Relaxed surfaces of GeCo4Fe (Cmme)

Miller indices refer to the conventional cell with roughly a = 8.4 Å, b = 4.0 Å, c = 8.1 Å. A slab's termination, or an adsorbate's site, needn't be the most stable one. Unless it was free, the lattice is the bulk crystal's, which may come from another functional.

A (001) slab (16 Co, 4 Fe and 4 Ge atoms, net moment 39.3 μB), relaxed in r2SCAN:
24
Lattice="4.0091 0 0 2.0045 4.2414 0 0 0 28.3243" pbc="T T F"
Ge 1.002 0 6.978
Co 3.007 1.449 7.204
Co 5.011 2.792 7.204
Fe 3.007 0 9.123
Co 1.002 1.403 9.124
Co 3.007 2.839 9.124
Fe 1.002 0 11.133
Co 3.007 1.437 11.095
Co 5.011 2.805 11.095
Ge 3.007 0 13.059
Co 1.002 1.399 13.165
Co 3.007 2.842 13.165
Co 3.007 1.399 15.159
Co 5.011 2.842 15.159
Ge 1.002 0 15.265
Fe 3.007 0 17.191
Co 1.002 1.437 17.23
Co 3.007 2.805 17.23
Fe 1.002 0 19.201
Co 3.007 1.403 19.2
Co 5.011 2.839 19.2
Co 1.002 1.449 21.12
Co 3.007 2.792 21.12
Ge 3.007 0 21.346
